Relaxed surfaces of Ta17Se3S4 (P4/nmm)

Miller indices refer to the conventional cell with roughly a = 3.3 Å, c = 76.9 Å. A slab's termination, or an adsorbate's site, needn't be the most stable one. Unless it was free, the lattice is the bulk crystal's, which may come from another functional.

A (001) slab (8 S, 6 Se and 34 Ta atoms), relaxed in r2SCAN+rVV10:
48
Lattice="3.3268 0 0 0 3.3268 0 0 0 89.626" pbc="T T F"
S 2.495 2.495 7.387
Ta 0.832 0.832 8.407
Ta 2.495 2.495 10.071
Ta 0.832 0.832 11.599
Ta 2.495 2.495 13.294
S 0.832 0.832 14.258
Se 2.495 2.495 16.865
Ta 0.832 0.832 18.1
Ta 2.495 2.495 19.744
Ta 0.832 0.832 21.331
Ta 2.495 2.495 22.994
Ta 0.832 0.832 24.581
Ta 2.495 2.495 26.226
Se 0.832 0.832 27.46
S 2.495 2.495 30.059
Ta 0.832 0.832 31.026
Ta 2.495 2.495 32.718
Ta 0.832 0.832 34.251
Ta 2.495 2.495 35.942
S 0.832 0.832 36.911
Se 2.495 2.495 39.515
Ta 0.832 0.832 40.75
Ta 2.495 2.495 42.394
Ta 0.832 0.832 43.981
Ta 2.495 2.495 45.645
Ta 0.832 0.832 47.232
Ta 2.495 2.495 48.876
Se 0.832 0.832 50.111
S 2.495 2.495 52.715
Ta 0.832 0.832 53.684
Ta 2.495 2.495 55.375
Ta 0.832 0.832 56.908
Ta 2.495 2.495 58.6
S 0.832 0.832 59.567
Se 2.495 2.495 62.166
Ta 0.832 0.832 63.4
Ta 2.495 2.495 65.045
Ta 0.832 0.832 66.632
Ta 2.495 2.495 68.295
Ta 0.832 0.832 69.882
Ta 2.495 2.495 71.526
Se 0.832 0.832 72.761
S 2.495 2.495 75.368
Ta 0.832 0.832 76.332
Ta 2.495 2.495 78.027
Ta 0.832 0.832 79.555
Ta 2.495 2.495 81.219
S 0.832 0.832 82.239

A (110) slab (40 S, 30 Se and 170 Ta atoms), relaxed in r2SCAN+rVV10:
240
Lattice="4.7048 0 0 0 77.0888 0 0 0 24.3095" pbc="T T F"
Se 2.352 4.866 6.986
Se 0 17.816 6.986
Se 2.352 27.549 6.986
Se 0 49.539 6.986
Se 2.352 59.272 6.986
Se 0 72.222 6.986
S 0 8.193 7.221
S 2.352 14.5 7.22
S 0 30.871 7.212
S 2.352 37.17 7.19
S 0 39.919 7.19
S 2.352 46.218 7.212
S 0 62.589 7.22
S 2.352 68.896 7.221
Ta 0 10.662 7.523
Ta 2.352 12.031 7.523
Ta 0 33.337 7.531
Ta 2.352 34.711 7.539
Ta 0 42.378 7.539
Ta 2.352 43.752 7.531
Ta 0 65.058 7.523
Ta 2.352 66.426 7.523
Ta 2.352 2.274 7.563
Ta 0 3.871 7.6
Ta 2.352 8.985 7.635
Ta 0 13.708 7.635
Ta 2.352 18.811 7.599
Ta 0 20.409 7.563
Ta 2.352 24.957 7.564
Ta 0 26.554 7.599
Ta 2.352 31.658 7.637
Ta 0 36.405 7.639
Ta 2.352 40.684 7.639
Ta 0 45.43 7.637
Ta 2.352 50.534 7.599
Ta 0 52.131 7.564
Ta 2.352 56.68 7.563
Ta 0 58.277 7.599
Ta 2.352 63.38 7.635
Ta 0 68.104 7.635
Ta 2.352 73.217 7.6
Ta 0 74.815 7.563
Ta 0 0.852 7.686
Ta 2.352 21.831 7.686
Ta 0 23.535 7.686
Ta 2.352 53.554 7.686
Ta 0 55.257 7.686
Ta 2.352 76.237 7.686
Ta 2.352 4.178 9.747
Se 0 5.42 9.721
Se 2.352 17.263 9.721
Ta 0 18.504 9.746
Ta 2.352 26.862 9.747
Se 0 28.102 9.719
Se 2.352 48.986 9.719
Ta 0 50.227 9.747
Ta 2.352 58.585 9.746
Se 0 59.826 9.721
Se 2.352 71.669 9.721
Ta 0 72.911 9.747
S 2.352 7.847 9.825
Ta 0 8.82 9.79
Ta 2.352 10.547 9.846
Ta 0 12.145 9.846
Ta 2.352 13.874 9.789
S 0 14.845 9.824
S 2.352 30.504 9.815
Ta 0 31.472 9.792
Ta 2.352 36.554 9.791
S 0 37.537 9.817
S 2.352 39.552 9.817
Ta 0 40.535 9.791
Ta 2.352 45.617 9.792
S 0 46.585 9.815
S 2.352 62.244 9.824
Ta 0 63.215 9.789
Ta 2.352 64.943 9.846
Ta 0 66.542 9.846
Ta 2.352 68.269 9.79
S 0 69.242 9.825
Ta 2.352 0.821 9.925
Ta 0 2.482 9.891
Ta 2.352 20.201 9.891
Ta 0 21.861 9.925
Ta 2.352 23.503 9.926
Ta 0 25.164 9.891
Ta 2.352 33.203 9.852
Ta 0 34.806 9.852
Ta 2.352 42.283 9.852
Ta 0 43.886 9.852
Ta 2.352 51.925 9.891
Ta 0 53.586 9.926
Ta 2.352 55.228 9.925
Ta 0 56.888 9.891
Ta 2.352 74.607 9.891
Ta 0 76.268 9.925
Ta 0 0.866 12.155
Ta 2.352 2.543 12.155
Ta 0 4.238 12.155
Se 2.352 5.39 12.155
S 0 7.898 12.155
Ta 2.352 8.849 12.155
Ta 0 10.56 12.155
Ta 2.352 12.132 12.155
Ta 0 13.844 12.155
S 2.352 14.793 12.155
Se 0 17.293 12.155
Ta 2.352 18.445 12.155
Ta 0 20.139 12.155
Ta 2.352 21.815 12.155
Ta 0 23.547 12.155
Ta 2.352 25.224 12.155
Ta 0 26.92 12.155
Se 2.352 28.072 12.155
S 0 30.54 12.155
Ta 2.352 31.483 12.155
Ta 0 33.198 12.155
Ta 2.352 34.783 12.155
Ta 0 36.518 12.155
S 2.352 37.442 12.155
S 0 39.647 12.155
Ta 2.352 40.571 12.155
Ta 0 42.306 12.155
Ta 2.352 43.89 12.155
Ta 0 45.606 12.155
S 2.352 46.549 12.155
Se 0 49.017 12.155
Ta 2.352 50.168 12.155
Ta 0 51.865 12.155
Ta 2.352 53.541 12.155
Ta 0 55.274 12.155
Ta 2.352 56.949 12.155
Ta 0 58.644 12.155
Se 2.352 59.796 12.155
S 0 62.296 12.155
Ta 2.352 63.245 12.155
Ta 0 64.957 12.155
Ta 2.352 66.528 12.155
Ta 0 68.24 12.155
S 2.352 69.191 12.155
Se 0 71.699 12.155
Ta 2.352 72.851 12.155
Ta 0 74.546 12.155
Ta 2.352 76.222 12.155
Ta 2.352 0.821 14.384
Ta 0 2.482 14.419
Ta 2.352 20.201 14.419
Ta 0 21.861 14.384
Ta 2.352 23.503 14.384
Ta 0 25.164 14.418
Ta 2.352 51.925 14.418
Ta 0 53.586 14.384
Ta 2.352 55.228 14.384
Ta 0 56.888 14.419
Ta 2.352 74.607 14.419
Ta 0 76.268 14.384
S 2.352 7.847 14.485
Ta 0 8.82 14.52
Ta 2.352 10.547 14.463
Ta 0 12.145 14.463
Ta 2.352 13.874 14.52
S 0 14.845 14.486
S 2.352 30.504 14.494
Ta 0 31.472 14.517
Ta 2.352 33.203 14.458
Ta 0 34.806 14.458
Ta 2.352 36.554 14.518
S 0 37.537 14.492
S 2.352 39.552 14.492
Ta 0 40.535 14.518
Ta 2.352 42.283 14.458
Ta 0 43.886 14.458
Ta 2.352 45.617 14.517
S 0 46.585 14.494
S 2.352 62.244 14.486
Ta 0 63.215 14.52
Ta 2.352 64.943 14.463
Ta 0 66.542 14.463
Ta 2.352 68.269 14.52
S 0 69.242 14.485
Ta 2.352 4.178 14.563
Se 0 5.42 14.588
Se 2.352 17.263 14.589
Ta 0 18.504 14.563
Ta 2.352 26.862 14.562
Se 0 28.102 14.59
Se 2.352 48.986 14.59
Ta 0 50.227 14.562
Ta 2.352 58.585 14.563
Se 0 59.826 14.589
Se 2.352 71.669 14.588
Ta 0 72.911 14.563
Ta 0 0.852 16.624
Ta 2.352 21.831 16.624
Ta 0 23.535 16.623
Ta 2.352 53.554 16.623
Ta 0 55.257 16.624
Ta 2.352 76.237 16.624
Ta 2.352 2.274 16.746
Ta 0 3.871 16.71
Ta 2.352 8.985 16.674
Ta 0 13.708 16.675
Ta 2.352 18.811 16.71
Ta 0 20.409 16.746
Ta 2.352 24.957 16.746
Ta 0 26.554 16.71
Ta 2.352 31.658 16.673
Ta 0 36.405 16.671
Ta 2.352 40.684 16.671
Ta 0 45.43 16.673
Ta 2.352 50.534 16.71
Ta 0 52.131 16.746
Ta 2.352 56.68 16.746
Ta 0 58.277 16.71
Ta 2.352 63.38 16.675
Ta 0 68.104 16.674
Ta 2.352 73.217 16.71
Ta 0 74.815 16.746
Ta 0 10.662 16.786
Ta 2.352 12.031 16.786
Ta 0 33.337 16.779
Ta 2.352 34.711 16.771
Ta 0 42.378 16.771
Ta 2.352 43.752 16.779
Ta 0 65.058 16.786
Ta 2.352 66.426 16.786
S 0 8.193 17.088
S 2.352 14.5 17.09
S 0 30.871 17.097
S 2.352 37.17 17.12
S 0 39.919 17.12
S 2.352 46.218 17.097
S 0 62.589 17.09
S 2.352 68.896 17.088
Se 2.352 4.866 17.323
Se 0 17.816 17.324
Se 2.352 27.549 17.323
Se 0 49.539 17.323
Se 2.352 59.272 17.324
Se 0 72.222 17.323

A (111) slab (40 S, 30 Se and 170 Ta atoms), relaxed in r2SCAN+rVV10:
240
Lattice="4.7048 0 0 2.3524 77.1247 0 0 0 26.5844" pbc="T T F"
S 4.705 40.235 7.282
Ta 2.352 40.965 7.807
Ta 4.705 42.652 7.836
Se 4.705 49.504 7.818
S 2.352 46.487 7.865
Ta 2.352 44.016 7.965
Se 2.352 59.236 8.018
Se 4.705 4.632 8.139
Se 4.705 72.023 8.108
Se 2.352 17.605 8.231
Ta 4.705 45.688 8.215
S 4.705 62.452 8.28
S 2.352 68.749 8.321
S 2.352 7.935 8.385
S 4.705 14.241 8.425
Se 4.705 27.332 8.427
Ta 4.705 52.089 8.449
Ta 2.352 50.491 8.452
Ta 2.352 56.632 8.541
Ta 2.352 53.505 8.598
Ta 4.705 55.209 8.634
Ta 4.705 58.227 8.609
Ta 4.705 64.915 8.608
Ta 2.352 66.282 8.615
Ta 4.705 2.038 8.706
Ta 2.352 3.634 8.748
Ta 2.352 10.401 8.708
Ta 4.705 11.77 8.716
Ta 2.352 63.233 8.705
Ta 4.705 67.96 8.734
Ta 2.352 73.017 8.724
Ta 4.705 74.614 8.692
Ta 2.352 0.615 8.823
Ta 4.705 8.722 8.807
Ta 2.352 13.445 8.837
Ta 2.352 76.036 8.818
Ta 4.705 18.588 8.864
Ta 2.352 20.185 8.859
S 2.352 31.001 8.894
Ta 4.705 21.604 9.012
Ta 2.352 23.307 9.048
Ta 4.705 24.732 8.953
Ta 2.352 26.329 9.022
Ta 4.705 31.771 9.373
Ta 2.352 33.444 9.421
S 4.705 37.262 9.403
Ta 4.705 34.805 9.563
Ta 2.352 36.518 9.792
S 2.352 39.55 9.831
Ta 4.705 40.62 9.903
Ta 2.352 42.34 10.139
Ta 4.705 43.937 10.284
Ta 2.352 45.665 10.395
S 4.705 46.613 10.5
Se 2.352 48.908 10.542
Ta 4.705 50.139 10.596
Ta 2.352 51.834 10.772
Ta 4.705 53.489 10.841
Ta 2.352 58.486 10.763
Se 4.705 59.725 10.764
Se 2.352 71.465 10.841
Ta 4.705 3.932 10.897
Se 2.352 5.173 10.875
Ta 2.352 55.129 10.874
Ta 4.705 56.787 10.874
S 2.352 62.089 10.887
Ta 4.705 63.052 10.86
Ta 2.352 64.784 10.928
Ta 4.705 66.381 10.939
Ta 2.352 68.112 10.89
S 4.705 69.077 10.93
Ta 4.705 72.705 10.871
Ta 2.352 2.236 11.035
S 4.705 7.575 10.988
Ta 2.352 8.543 10.961
Ta 4.705 10.272 11.03
Ta 2.352 11.87 11.04
Ta 4.705 13.598 10.99
S 2.352 14.569 11.031
Se 4.705 16.996 10.953
Ta 2.352 18.237 11.005
Ta 2.352 74.402 11.02
Ta 4.705 0.577 11.063
Ta 4.705 76.06 11.058
Ta 4.705 19.93 11.183
Ta 4.705 26.593 11.176
Se 2.352 27.837 11.175
Ta 2.352 21.589 11.25
Ta 4.705 23.231 11.284
Ta 2.352 24.895 11.283
S 4.705 30.39 11.424
Ta 2.352 31.384 11.502
Ta 4.705 33.093 11.722
Ta 2.352 34.691 11.861
Ta 4.705 36.435 11.978
S 2.352 37.356 12.103
S 4.705 39.455 12.138
Ta 2.352 40.429 12.254
Ta 4.705 42.141 12.431
Ta 2.352 43.737 12.576
Ta 4.705 45.451 12.739
S 2.352 46.395 12.837
Se 4.705 48.87 12.982
Ta 2.352 50.025 12.998
Ta 4.705 51.719 13.034
Ta 2.352 53.394 13.071
Ta 4.705 55.125 13.106
Ta 2.352 56.8 13.14
Ta 4.705 58.495 13.172
Se 2.352 59.645 13.198
S 4.705 62.123 13.224
Ta 2.352 63.069 13.227
Ta 4.705 64.781 13.237
Ta 2.352 66.352 13.246
Ta 2.352 0.614 13.295
Ta 4.705 2.288 13.3
Ta 2.352 3.984 13.306
Se 4.705 5.134 13.309
S 2.352 7.612 13.321
Ta 4.705 8.557 13.327
Ta 2.352 10.27 13.338
Ta 4.705 11.841 13.348
Ta 4.705 68.065 13.257
S 2.352 69.01 13.263
Se 4.705 71.489 13.276
Ta 2.352 72.639 13.278
Ta 4.705 74.334 13.284
Ta 2.352 76.009 13.289
Ta 2.352 13.553 13.358
S 4.705 14.499 13.36
Se 2.352 16.978 13.387
Ta 4.705 18.127 13.412
Ta 2.352 19.823 13.444
Ta 4.705 21.497 13.479
Ta 2.352 23.228 13.513
Ta 4.705 24.903 13.55
Ta 2.352 26.597 13.586
Se 4.705 27.753 13.602
S 2.352 30.227 13.748
Ta 4.705 31.172 13.845
Ta 2.352 32.886 14.008
Ta 4.705 34.481 14.154
Ta 2.352 36.193 14.331
S 4.705 37.167 14.446
S 2.352 39.267 14.482
Ta 4.705 40.187 14.606
Ta 2.352 41.932 14.723
Ta 4.705 43.53 14.862
Ta 2.352 45.239 15.083
S 4.705 46.233 15.161
Ta 2.352 51.728 15.301
Ta 4.705 53.392 15.3
Ta 2.352 55.034 15.334
Se 2.352 48.785 15.409
Ta 4.705 50.029 15.408
Ta 4.705 56.693 15.401
Ta 4.705 0.562 15.526
Ta 2.352 64.753 15.544
Ta 2.352 74.387 15.549
Ta 4.705 76.046 15.521
Ta 2.352 2.221 15.565
Ta 4.705 10.241 15.646
Ta 2.352 58.386 15.579
Se 4.705 59.627 15.632
S 2.352 62.054 15.554
Ta 4.705 63.024 15.594
Ta 4.705 66.351 15.555
Ta 2.352 68.08 15.623
S 4.705 69.047 15.596
Ta 4.705 3.918 15.714
Se 2.352 5.158 15.743
S 4.705 7.545 15.654
Ta 2.352 8.51 15.694
Ta 2.352 11.839 15.656
Ta 4.705 13.571 15.724
S 2.352 14.533 15.697
Ta 4.705 19.836 15.71
Ta 2.352 21.493 15.711
Ta 4.705 23.134 15.744
Se 2.352 71.449 15.709
Ta 4.705 72.69 15.687
Se 4.705 16.898 15.821
Ta 2.352 18.137 15.821
Ta 2.352 24.788 15.812
Ta 4.705 26.483 15.989
Se 2.352 27.715 16.043
S 4.705 30.009 16.084
Ta 2.352 30.957 16.189
Ta 4.705 32.686 16.301
Ta 2.352 34.283 16.445
Ta 4.705 36.003 16.682
S 2.352 37.073 16.753
Ta 2.352 40.105 16.792
Ta 4.705 41.817 17.021
S 4.705 39.36 17.182
Ta 2.352 43.178 17.163
Ta 4.705 44.851 17.211
Ta 2.352 53.316 17.536
Ta 2.352 50.294 17.563
Ta 4.705 51.89 17.631
Ta 4.705 55.018 17.573
S 2.352 45.621 17.69
Ta 2.352 56.438 17.725
Ta 4.705 58.035 17.72
Ta 2.352 63.177 17.747
Ta 2.352 0.586 17.766
Ta 4.705 67.9 17.777
Ta 2.352 72.988 17.837
Ta 2.352 76.007 17.761
Ta 4.705 2.008 17.892
Ta 2.352 3.605 17.86
Ta 4.705 8.663 17.85
Ta 2.352 13.389 17.879
Ta 4.705 64.853 17.868
Ta 2.352 66.221 17.876
Ta 4.705 74.585 17.879
Ta 2.352 10.341 17.969
Ta 4.705 11.708 17.976
Ta 4.705 18.396 17.975
Ta 2.352 19.991 18.043
Ta 4.705 21.414 17.951
Ta 2.352 23.117 17.987
Ta 4.705 24.534 18.135
Ta 2.352 26.132 18.133
Se 4.705 49.291 18.157
S 4.705 62.382 18.16
S 2.352 68.687 18.199
S 2.352 7.873 18.263
S 4.705 14.17 18.304
Ta 4.705 30.934 18.369
Se 2.352 59.017 18.353
Se 4.705 71.99 18.445
Se 4.705 4.599 18.476
Se 2.352 17.386 18.566
Ta 2.352 32.607 18.619
S 2.352 30.135 18.72
Ta 4.705 33.97 18.748
Se 4.705 27.118 18.767
Ta 2.352 35.657 18.777
S 4.705 36.387 19.303

A (116) slab (40 S, 30 Se and 170 Ta atoms), relaxed in r2SCAN+rVV10 with the first 96 atoms held:
240
Lattice="4.7048 0 0 0 78.3702 0 0 0 27.1779" pbc="T T F"
Ta 0 12.481 11.44
Ta 2.352 51.415 11.394
Ta 0 64.59 11.415
Ta 2.352 77.707 11.425
Ta 2.352 25.61 11.453
S 0 38.864 11.488
S 2.352 13.425 11.613
Ta 0 0.901 11.711
Se 0 26.823 11.675
Ta 2.352 39.812 11.661
Ta 0 52.979 11.681
Ta 2.352 66.099 11.691
Ta 2.352 2.521 12.008
Ta 0 41.489 11.968
Ta 2.352 54.619 11.981
Ta 0 67.765 11.996
Se 0 15.964 12.078
S 2.352 29.363 12.14
Se 0 3.735 12.23
Ta 2.352 43.004 12.246
S 2.352 68.71 12.169
Ta 2.352 17.178 12.3
Ta 0 30.31 12.313
Ta 0 56.183 12.267
Ta 0 18.798 12.597
Ta 2.352 31.977 12.618
Ta 0 44.671 12.551
Ta 2.352 57.803 12.564
Se 0 71.246 12.634
S 2.352 6.271 12.695
S 2.352 45.618 12.724
Se 0 59.017 12.786
Ta 0 7.216 12.868
Ta 2.352 20.362 12.883
Ta 0 33.492 12.896
Ta 2.352 72.46 12.856
Ta 2.352 8.882 13.173
Ta 0 22.002 13.183
Ta 2.352 35.169 13.203
Se 0 48.158 13.189
Ta 0 74.08 13.152
S 2.352 61.556 13.251
Ta 0 10.391 13.449
S 0 36.117 13.376
Ta 2.352 49.371 13.411
Ta 0 62.5 13.424
Ta 2.352 75.644 13.439
Ta 2.352 23.566 13.47
Ta 0 50.992 13.708
Ta 2.352 64.167 13.729
Ta 0 77.283 13.739
Ta 2.352 12.057 13.754
Ta 0 25.186 13.766
S 2.352 38.441 13.802
S 0 13.002 13.927
Ta 2.352 0.477 14.025
Se 2.352 26.4 13.989
Ta 0 39.388 13.975
Ta 2.352 52.556 13.995
Ta 0 65.675 14.005
Ta 0 2.097 14.322
Ta 2.352 41.066 14.282
Ta 0 54.195 14.295
Ta 2.352 67.342 14.31
Se 2.352 15.54 14.392
Se 2.352 3.311 14.544
S 0 28.939 14.454
S 0 68.286 14.483
Ta 0 16.754 14.614
Ta 2.352 29.886 14.627
Ta 0 42.58 14.56
Ta 2.352 55.76 14.581
Ta 2.352 18.374 14.911
Ta 0 31.553 14.932
Ta 2.352 44.248 14.865
Ta 0 57.379 14.878
Se 2.352 70.822 14.948
S 0 5.847 15.009
S 0 45.194 15.038
Se 2.352 58.594 15.1
Ta 2.352 6.792 15.182
Ta 0 19.938 15.197
Ta 2.352 33.068 15.209
Ta 0 72.036 15.17
Ta 0 8.458 15.487
Ta 2.352 21.578 15.497
Ta 0 34.745 15.517
Se 2.352 47.734 15.503
Ta 2.352 73.656 15.466
S 0 61.132 15.565
S 2.352 35.693 15.69
Ta 0 48.947 15.725
Ta 2.352 62.076 15.738
Ta 2.352 9.967 15.763
Ta 0 23.142 15.784
Ta 0 75.22 15.753
Se 0 17.336 7.058
S 2.352 30.577 7.367
Se 0 72.623 7.618
Ta 2.352 18.198 7.831
S 2.352 7.383 7.915
Ta 0 31.297 7.908
Ta 0 19.778 8.064
Ta 2.352 32.964 8.077
Se 0 49.517 8.16
Ta 0 34.307 8.336
Ta 0 8.111 8.446
Ta 2.352 21.162 8.421
Ta 2.352 73.49 8.384
S 0 36.793 8.493
S 2.352 62.699 8.479
Ta 2.352 9.778 8.6
Ta 0 75.072 8.609
Ta 0 22.828 8.723
Ta 0 11.11 8.843
Ta 2.352 35.943 8.763
Ta 2.352 24.243 8.884
Se 2.352 26.897 8.865
Ta 2.352 50.39 8.916
Ta 2.352 76.456 8.949
S 0 13.584 9.008
S 2.352 39.601 8.996
Ta 0 63.436 8.992
Ta 0 51.979 9.119
Ta 2.352 65.104 9.129
Ta 0 78.129 9.235
Ta 2.352 12.75 9.252
Ta 0 25.808 9.252
Ta 2.352 1.19 9.39
Se 2.352 3.839 9.416
Ta 0 66.435 9.37
Ta 0 40.317 9.512
Ta 2.352 53.375 9.479
S 0 68.903 9.569
Se 2.352 16.34 9.689
Ta 2.352 41.992 9.685
Ta 0 2.756 9.79
S 0 29.73 9.847
Ta 0 55.046 9.781
Ta 2.352 68.07 9.803
Ta 0 17.574 9.906
Ta 0 43.324 9.92
Ta 2.352 56.474 9.946
Ta 2.352 30.729 9.998
Se 2.352 59.124 9.972
S 0 45.794 10.125
Se 2.352 71.634 10.247
Ta 2.352 19.199 10.326
Ta 0 32.398 10.344
Ta 0 58.041 10.344
S 0 6.586 10.409
Ta 2.352 44.956 10.359
Ta 2.352 7.587 10.54
Ta 0 72.87 10.466
Ta 0 20.791 10.647
Ta 2.352 33.963 10.632
Se 2.352 48.554 10.798
Ta 0 9.255 10.885
Ta 2.352 22.377 10.935
Ta 0 35.669 10.896
Ta 2.352 74.499 10.875
Ta 0 49.785 11.013
S 0 61.909 10.961
S 2.352 36.648 11.13
Ta 2.352 62.903 11.102
Ta 2.352 10.809 11.155
Ta 0 23.973 11.207
Ta 0 76.093 11.186
S 0 37.909 16.048
Ta 2.352 50.584 15.971
Ta 0 63.748 16.023
Ta 2.352 76.834 15.991
Ta 0 11.655 16.076
S 2.352 12.648 16.217
Ta 2.352 24.772 16.164
Ta 0 52.18 16.243
Ta 0 0.059 16.303
Ta 2.352 38.888 16.282
Ta 2.352 65.302 16.293
Se 0 26.003 16.38
Ta 0 40.594 16.546
Ta 2.352 53.767 16.531
Ta 0 66.97 16.638
Ta 2.352 1.687 16.712
Ta 2.352 16.516 16.834
Ta 0 29.601 16.819
Ta 2.352 42.159 16.834
S 2.352 67.972 16.769
Se 0 2.923 16.931
Ta 0 55.359 16.852
S 2.352 28.763 17.053
Se 0 15.434 17.206
Ta 0 18.083 17.232
Ta 0 43.828 17.18
Ta 2.352 31.233 17.258
S 2.352 44.827 17.33
Ta 2.352 56.983 17.272
Ta 0 6.487 17.375
Ta 2.352 19.511 17.396
Ta 2.352 71.801 17.388
Ta 0 32.566 17.493
Se 0 58.218 17.489
S 2.352 5.654 17.609
Ta 0 21.182 17.699
Ta 2.352 34.24 17.666
Ta 2.352 8.122 17.808
Se 0 70.718 17.762
Ta 0 73.367 17.788
Ta 2.352 48.75 17.925
Ta 0 61.807 17.926
Ta 2.352 74.799 17.943
Ta 0 9.454 18.049
Ta 2.352 22.578 18.059
Ta 2.352 11.121 18.186
S 0 34.956 18.182
S 2.352 60.973 18.17
Ta 0 76.472 18.229
Ta 0 24.167 18.262
Se 0 47.661 18.313
Ta 0 50.314 18.294
Ta 2.352 63.447 18.335
Ta 0 38.614 18.415
Ta 2.352 51.729 18.455
Ta 0 64.78 18.578
Ta 2.352 77.856 18.569
S 0 11.858 18.699
S 2.352 37.764 18.685
Ta 2.352 66.446 18.732
Ta 0 1.068 18.793
Ta 2.352 40.251 18.842
Ta 0 53.396 18.757
Se 2.352 25.04 19.017
Ta 0 41.593 19.101
Ta 2.352 54.779 19.114
Ta 2.352 43.261 19.27
Ta 0 56.359 19.347
S 0 67.175 19.263
Se 2.352 1.934 19.56
S 0 43.981 19.811
Se 2.352 57.221 20.12
